Relaxed structures: MoRh4Pt4

Films of MoRh4Pt4 were cut with (100) or (110) faces. Each has the bulk's composition, and bare surfaces. Indices refer to the conventional cell of the ordered crystal (I4/mmm). The in-plane lattice was held at the bulk's, and all atoms relaxed.

The (100) surface of MoRh4Pt4 (I4/mmm), 8.2 Å film, relaxed in r2SCAN:
18
Lattice="3.8936 0 0 0 8.1943 0 0 0 19.8142" pbc="T T F"
Pt 0 2.74 6.534
Pt 0 5.454 6.534
Rh 0 0 6.658
Mo 1.947 4.097 7.761
Rh 1.947 1.369 7.888
Rh 1.947 6.825 7.888
Pt 0 2.754 9.185
Pt 0 5.441 9.185
Rh 0 0 9.261
Pt 1.947 1.344 10.629
Rh 1.947 4.097 10.553
Pt 1.947 6.851 10.629
Rh 0 2.728 11.926
Rh 0 5.466 11.926
Mo 0 0 12.053
Rh 1.947 4.097 13.156
Pt 1.947 1.357 13.28
Pt 1.947 6.837 13.28

The (100) surface of MoRh4Pt4 (I4/mmm), 8.2 Å film, relaxed in PBEsol:
18
Lattice="3.8722 0 0 0 8.1503 0 0 0 19.8142" pbc="T T F"
Pt 0 2.722 6.558
Pt 0 5.429 6.558
Rh 0 0 6.673
Mo 1.936 4.075 7.779
Rh 1.936 1.358 7.894
Rh 1.936 6.793 7.894
Pt 0 2.738 9.196
Pt 0 5.412 9.196
Rh 0 0 9.26
Pt 1.936 1.337 10.618
Rh 1.936 4.075 10.554
Pt 1.936 6.813 10.618
Rh 0 2.717 11.92
Rh 0 5.433 11.92
Mo 0 0 12.035
Rh 1.936 4.075 13.141
Pt 1.936 1.354 13.256
Pt 1.936 6.797 13.256

The (110) surface of MoRh4Pt4 (I4/mmm), 11.5 Å film, relaxed in r2SCAN:
18
Lattice="6.1125 -0.0004 0 -1.2399 3.691 0 0 0 22.5898" pbc="T T F"
Pt 0 0 6.481
Rh 3.678 1.236 6.598
Rh 1.194 2.455 6.598
Mo -0.62 1.845 8.292
Pt 1.802 0.605 8.422
Pt 3.071 3.085 8.422
Pt 0 0 10.304
Rh 3.673 1.234 10.33
Rh 1.199 2.457 10.33
Rh 1.819 0.611 12.26
Pt -0.62 1.845 12.286
Rh 3.053 3.079 12.26
Pt 3.691 1.24 14.168
Pt 1.182 2.451 14.168
Mo 0 0 14.298
Rh 1.814 0.609 15.992
Rh 3.058 3.081 15.992
Pt -0.62 1.845 16.109

The (110) surface of MoRh4Pt4 (I4/mmm), 11.5 Å film, relaxed in PBEsol:
18
Lattice="6.0796 -0.0001 0 -1.2331 3.6706 0 0 0 22.5898" pbc="T T F"
Pt 0 0 6.516
Rh 3.654 1.227 6.616
Rh 1.193 2.443 6.616
Mo -0.617 1.835 8.324
Pt 1.795 0.603 8.433
Pt 3.052 3.068 8.433
Pt 0 0 10.309
Rh 3.651 1.226 10.336
Rh 1.196 2.444 10.336
Rh 1.812 0.609 12.254
Pt -0.617 1.835 12.28
Rh 3.034 3.062 12.254
Pt 3.669 1.232 14.157
Pt 1.178 2.438 14.157
Mo 0 0 14.266
Rh 1.809 0.608 15.974
Rh 3.037 3.063 15.974
Pt -0.617 1.835 16.074
